Relaxed structures: Fm-3m ScSe(100) on P63/mcm Nb5N6(10-10)

4 cells of ScSe(100) on 1 of Nb5N6(10-10), with [001] along [1-210]; the film is strained by −4.7% and −4.8% in the plane and +1.1% along its normal. The learned potential PET-MAD placed the film on the substrate, for up to three pairs of terminations. DFT then relaxed up to 6 Å on each side of the interface, with the rest of the substrate held and the rest of the film rigid, and the same atoms of each slab alone.

The interface (36 N, 30 Nb, 20 Sc and 20 Se atoms), relaxed in r2SCAN+rVV10:
106
Lattice="5.1997 0 0 0 10.3869 0 0 0 40.32" pbc="T T F"
N 0.76 1.29 7.127
Nb 4.505 2.599 7.147
N 0.76 3.904 7.128
N 4.444 6.483 7.132
N 4.44 9.1 7.132
Nb 0.694 7.793 7.151
Nb 5.198 0.007 8.377
Nb 0.002 5.193 8.376
N 3.504 1.284 8.522
Nb 1.766 2.598 8.495
N 3.503 3.911 8.522
N 1.696 6.478 8.527
Nb 3.435 7.793 8.495
N 1.696 9.105 8.526
N 0.927 1.284 9.986
N 0.924 3.911 9.985
N 4.273 6.478 9.985
N 4.274 9.103 9.987
Nb 2.6 0 10.072
Nb 4.384 2.596 10.068
Nb 2.604 5.19 10.069
Nb 0.816 7.791 10.068
N 3.448 1.268 11.522
Nb 1.713 2.598 11.54
N 3.452 3.927 11.523
N 1.754 6.463 11.521
Nb 3.488 7.791 11.541
N 1.747 9.121 11.522
Nb 2.6 0 13.027
Nb 4.356 2.597 12.987
Nb 2.6 5.193 13.027
Nb 0.843 7.79 12.987
N 0.885 1.266 13.059
N 0.885 3.927 13.059
N 4.315 6.46 13.059
N 4.315 9.12 13.059
N 3.487 1.26 14.488
N 3.487 3.934 14.488
N 1.713 6.453 14.488
N 1.713 9.127 14.488
Nb 0.001 0 14.561
Nb 1.753 2.597 14.568
Nb 0 5.194 14.56
Nb 3.447 7.79 14.568
N 0.827 1.265 16.043
Nb 4.29 2.597 15.996
N 0.827 3.929 16.043
N 4.374 6.459 16.043
Nb 0.91 7.79 15.996
N 4.373 9.122 16.043
N 3.482 1.286 17.506
Nb 1.775 2.598 17.545
N 3.48 3.909 17.505
N 1.72 6.479 17.506
Nb 3.426 7.792 17.545
N 1.721 9.102 17.505
Nb 0.003 0 17.576
Nb 0.001 5.193 17.575
Nb 2.601 0.001 18.927
Nb 2.6 5.194 18.927
Nb 4.432 2.597 18.953
Nb 0.769 7.791 18.953
N 0.925 1.231 19.153
N 0.925 3.964 19.154
N 4.277 6.424 19.153
N 4.277 9.157 19.154
Sc 2.061 2.598 20.607
Sc 3.139 7.791 20.607
Sc 0.001 0.001 20.734
Sc 0.001 5.194 20.734
Se 2.601 0.001 21.713
Se 2.601 5.195 21.712
Se 4.829 2.598 21.764
Se 0.373 7.791 21.764
Se 0.003 0.003 24.447
Se 0.003 5.197 24.448
Sc 2.603 0.003 24.538
Se 2.551 2.6 24.482
Sc 5.147 2.6 24.539
Sc 2.603 5.197 24.538
Sc 0.058 7.793 24.539
Se 2.654 7.793 24.482
Sc 0.002 0.006 27.268
Se 2.602 0.006 27.268
Se 0.002 2.602 27.268
Sc 2.602 2.602 27.268
Sc 0.002 5.199 27.268
Se 2.602 5.199 27.268
Se 0.002 7.796 27.268
Sc 2.602 7.796 27.268
Se 2.603 2.586 29.957
Se 0.004 5.183 29.957
Se 2.603 7.78 29.957
Se 0.004 10.377 29.957
Sc 0.005 2.585 30.536
Sc 2.605 5.182 30.536
Sc 0.005 7.779 30.536
Sc 2.605 10.375 30.536
Sc 2.602 2.59 32.621
Sc 0.002 5.186 32.621
Sc 2.602 7.783 32.621
Sc 0.002 10.38 32.621
Se 0.002 2.589 33.282
Se 2.602 5.186 33.282
Se 0.002 7.783 33.282
Se 2.602 10.379 33.282

The strained slab of Fm-3m ScSe(100) alone (20 Sc and 20 Se atoms), relaxed in r2SCAN+rVV10:
40
Lattice="5.1997 0 0 0 10.3869 0 0 0 25.6" pbc="T T F"
Se 2.608 0.001 6.582
Se 0.008 2.597 6.582
Se 2.608 5.194 6.582
Se 0.008 7.791 6.582
Sc 0.008 0.001 7.312
Sc 2.608 2.598 7.312
Sc 0.008 5.195 7.312
Sc 2.608 7.791 7.312
Sc 2.608 0.002 9.354
Sc 0.008 2.599 9.354
Sc 2.608 5.195 9.354
Sc 0.008 7.792 9.354
Se 0.008 0.002 10.003
Se 2.608 2.599 10.003
Se 0.008 5.196 10.003
Se 2.608 7.792 10.003
Sc 0.009 0.01 12.693
Se 2.609 0.01 12.693
Se 0.009 2.607 12.693
Sc 2.609 2.607 12.693
Sc 0.009 5.204 12.693
Se 2.609 5.204 12.693
Se 0.009 7.8 12.693
Sc 2.609 7.8 12.693
Se 2.61 2.591 15.382
Se 0.01 5.188 15.382
Se 2.61 7.784 15.382
Se 0.01 10.381 15.382
Sc 0.012 2.59 15.961
Sc 2.612 5.186 15.961
Sc 0.012 7.783 15.961
Sc 2.612 10.38 15.961
Sc 2.609 2.594 18.046
Sc 0.009 5.191 18.046
Sc 2.609 7.787 18.046
Sc 0.009 10.384 18.046
Se 0.009 2.594 18.707
Se 2.608 5.19 18.707
Se 0.009 7.787 18.707
Se 2.608 10.384 18.707

The interface (36 N, 30 Nb, 20 Sc and 20 Se atoms), relaxed in r2SCAN+rVV10:
106
Lattice="5.1997 0 0 0 10.3869 0 0 0 40.32" pbc="T T F"
N 3.552 1.208 7.138
N 3.554 3.986 7.133
N 1.65 6.404 7.142
N 1.646 9.18 7.137
Nb 2.039 2.602 7.23
Nb 3.159 7.792 7.232
Nb 0 0.002 7.361
Nb 0.004 5.19 7.354
Nb 2.605 0.001 8.633
N 0.895 1.274 8.594
N 0.89 3.923 8.601
Nb 2.605 5.187 8.63
N 4.308 6.465 8.591
N 4.31 9.114 8.599
Nb 4.375 2.6 8.669
Nb 0.823 7.791 8.671
N 3.434 1.273 10.169
Nb 1.708 2.598 10.18
N 3.439 3.922 10.169
N 1.768 6.467 10.17
Nb 3.493 7.79 10.183
N 1.762 9.115 10.17
Nb 4.362 2.596 11.619
Nb 0.837 7.79 11.62
N 0.891 1.272 11.687
N 0.888 3.922 11.685
Nb 2.597 5.191 11.654
N 4.309 6.464 11.691
N 4.311 9.117 11.686
Nb 2.599 10.384 11.653
N 3.485 1.266 13.119
N 3.485 3.927 13.119
N 1.715 6.46 13.119
N 1.715 9.12 13.119
Nb 0 0 13.151
Nb 1.756 2.597 13.191
Nb 0 5.193 13.151
Nb 3.443 7.79 13.191
N 0.831 1.261 14.646
N 0.831 3.933 14.647
N 4.369 6.454 14.646
Nb 0.903 7.79 14.65
N 4.369 9.126 14.646
Nb 4.297 2.597 14.65
Nb 1.78 2.597 16.082
Nb 3.42 7.79 16.082
Nb 0.001 0.001 16.177
N 3.505 1.272 16.2
N 3.505 3.922 16.199
Nb 0 5.194 16.177
N 1.695 6.465 16.199
N 1.695 9.116 16.199
N 0.9 1.266 17.607
N 0.899 3.928 17.607
N 4.299 6.459 17.607
N 4.3 9.122 17.606
Nb 4.395 2.597 17.707
Nb 0.805 7.791 17.707
Nb 2.6 -0.001 17.767
Nb 2.599 5.193 17.766
Nb 1.785 2.597 19.001
Nb 3.414 7.791 19.001
N 3.447 1.227 19.209
N 3.448 3.968 19.209
N 1.753 6.42 19.208
N 1.751 9.162 19.209
Sc 4.568 2.598 20.655
Sc 0.631 7.792 20.655
Sc 2.6 0.001 20.783
Sc 2.6 5.194 20.783
Se 0 0.002 21.727
Se 2.167 2.598 21.746
Se 0 5.196 21.726
Se 3.033 7.792 21.746
Se 2.599 0.003 24.431
Sc 5.199 0.003 24.438
Sc 0 5.197 24.438
Se 2.599 5.196 24.43
Sc 2.531 2.599 24.528
Se 5.137 2.6 24.464
Se 0.062 7.793 24.464
Sc 2.667 7.793 24.528
Sc 2.599 0.005 27.243
Se 5.199 0.005 27.243
Se 2.599 2.602 27.243
Sc 5.199 2.602 27.243
Sc 2.599 5.199 27.243
Se 5.199 5.199 27.243
Se 2.599 7.795 27.243
Sc 5.199 7.795 27.243
Se 0 2.586 29.932
Se 2.6 5.183 29.932
Se 0 7.779 29.932
Se 2.6 10.376 29.932
Sc 2.602 2.585 30.511
Sc 0.002 5.182 30.511
Sc 2.602 7.778 30.511
Sc 0.002 10.375 30.511
Sc 5.199 2.589 32.596
Sc 2.599 5.186 32.596
Sc 5.199 7.783 32.596
Sc 2.599 10.379 32.596
Se 2.599 2.589 33.257
Se 5.198 5.186 33.257
Se 2.599 7.782 33.257
Se 5.198 10.379 33.257

The interface (36 N, 30 Nb, 20 Sc and 20 Se atoms), relaxed in r2SCAN+rVV10:
106
Lattice="5.1997 0 0 0 10.3869 0 0 0 40.32" pbc="T T F"
N 4.502 6.431 6.559
Nb 0.693 7.79 6.605
N 4.503 9.153 6.555
Nb 3.441 7.79 7.932
N 3.485 1.235 8.011
Nb 1.972 2.609 8.045
N 3.488 3.961 8.007
Nb 5.034 5.254 8.039
N 1.698 6.457 7.982
N 1.698 9.125 7.978
Nb 5.025 10.322 8.046
N 0.91 1.32 9.394
N 0.906 3.88 9.409
N 4.301 6.459 9.434
N 4.3 9.117 9.438
Nb 2.533 0.032 9.489
Nb 4.396 2.6 9.492
Nb 2.537 5.161 9.489
Nb 0.871 7.792 9.525
N 3.431 1.261 10.98
Nb 1.707 2.599 11.004
N 3.436 3.934 10.981
N 1.765 6.477 10.998
Nb 3.502 7.791 11.004
N 1.758 9.108 10.999
Nb 4.356 2.597 12.444
Nb 0.843 7.79 12.444
Nb 2.6 0 12.485
N 0.885 1.266 12.516
N 0.885 3.927 12.516
Nb 2.6 5.193 12.485
N 4.315 6.46 12.516
N 4.315 9.12 12.516
Nb 0 0 13.986
N 3.485 1.266 13.954
Nb 1.756 2.597 14.026
N 3.485 3.927 13.954
Nb 0 5.193 13.986
N 1.715 6.46 13.954
Nb 3.443 7.79 14.026
N 1.715 9.12 13.954
N 0.8 1.257 15.462
Nb 4.276 2.597 15.467
N 0.8 3.937 15.463
N 4.391 6.476 15.487
Nb 0.931 7.79 15.498
N 4.391 9.104 15.487
Nb 1.7 2.597 16.897
N 3.45 1.293 16.958
N 3.45 3.9 16.957
Nb 3.48 7.791 16.996
Nb 5.16 5.206 17.054
N 1.726 6.494 17.056
N 1.727 9.087 17.055
Nb 5.161 10.374 17.053
N 0.813 1.261 18.397
N 0.813 3.933 18.397
Nb 2.755 5.22 18.414
Nb 2.754 10.363 18.415
Nb 4.228 2.597 18.536
Nb 0.9 7.791 18.526
N 4.383 6.455 18.625
N 4.382 9.127 18.625
Nb 1.564 2.597 19.803
N 3.121 1.234 19.979
N 3.121 3.961 19.978
Sc 3.67 7.792 20.122
Sc 1.864 0.027 21.42
Sc 1.863 5.17 21.415
Se 1.272 7.793 21.417
Sc 4.133 2.599 21.502
Se 4.336 5.283 22.348
Se 4.338 10.303 22.349
Se 1.549 2.6 22.449
Se 1.63 5.209 25.026
Sc 4.234 5.214 25.037
Se 4.205 7.793 25.03
Se 1.63 10.377 25.026
Sc 4.234 10.372 25.038
Se 4.187 2.6 25.05
Sc 1.581 2.599 25.181
Sc 1.601 7.793 25.208
Sc 1.619 0.005 27.855
Se 4.219 0.005 27.855
Se 1.619 2.602 27.855
Sc 4.219 2.602 27.855
Sc 1.619 5.199 27.855
Se 4.219 5.199 27.855
Se 1.619 7.795 27.855
Sc 4.219 7.795 27.855
Se 4.22 2.586 30.544
Se 1.621 5.183 30.544
Se 4.22 7.779 30.544
Se 1.621 10.376 30.544
Sc 1.622 2.585 31.123
Sc 4.222 5.181 31.123
Sc 1.622 7.778 31.123
Sc 4.222 10.375 31.123
Sc 4.219 2.589 33.208
Sc 1.619 5.186 33.208
Sc 4.219 7.782 33.208
Sc 1.619 10.379 33.208
Se 1.619 2.589 33.869
Se 4.219 5.185 33.869
Se 1.619 7.782 33.869
Se 4.219 10.379 33.869

The slab of P63/mcm Nb5N6(10-10) alone (36 N and 30 Nb atoms), relaxed in r2SCAN+rVV10:
66
Lattice="5.1997 0 0 0 10.3869 0 0 0 26.88" pbc="T T F"
N 4.502 6.431 6.766
Nb 0.693 7.79 6.812
N 4.503 9.153 6.762
Nb 3.441 7.79 8.139
N 3.485 1.235 8.218
N 3.488 3.961 8.214
Nb 5.034 5.254 8.246
N 1.698 6.457 8.189
N 1.698 9.125 8.185
Nb 1.972 2.609 8.252
Nb 5.025 10.322 8.253
N 0.91 1.32 9.601
N 0.906 3.88 9.616
N 4.301 6.459 9.641
N 4.3 9.117 9.645
Nb 2.533 0.032 9.696
Nb 4.396 2.6 9.699
Nb 2.537 5.161 9.696
Nb 0.871 7.792 9.732
N 3.431 1.261 11.187
Nb 1.707 2.599 11.211
N 3.436 3.934 11.188
N 1.765 6.477 11.205
Nb 3.502 7.791 11.211
N 1.758 9.108 11.206
Nb 2.6 0 12.691
N 0.885 1.266 12.723
Nb 4.356 2.597 12.651
N 0.885 3.927 12.723
Nb 2.6 5.193 12.691
N 4.315 6.46 12.723
Nb 0.843 7.79 12.651
N 4.315 9.12 12.723
Nb 0 0 14.193
N 3.485 1.266 14.161
Nb 1.756 2.597 14.233
N 3.485 3.927 14.161
Nb 0 5.193 14.193
N 1.715 6.46 14.161
Nb 3.443 7.79 14.233
N 1.715 9.12 14.161
N 0.832 1.268 15.687
Nb 4.295 2.597 15.693
N 0.835 3.923 15.686
N 4.377 6.454 15.694
Nb 0.901 7.79 15.667
N 4.377 9.128 15.695
N 3.509 1.285 17.234
Nb 1.748 2.597 17.151
N 3.51 3.912 17.233
Nb 0.102 5.213 17.239
N 1.719 6.488 17.223
Nb 3.403 7.79 17.163
N 1.72 9.09 17.223
Nb 0.098 10.366 17.247
Nb 0.661 7.795 18.61
Nb 2.811 0.033 18.688
N 0.913 1.251 18.674
N 0.913 3.945 18.674
Nb 2.809 5.16 18.687
N 4.311 6.449 18.668
N 4.306 9.126 18.678
Nb 4.367 2.598 18.789
Nb 1.847 2.598 20.049
N 3.302 1.244 20.128
N 3.302 3.951 20.128
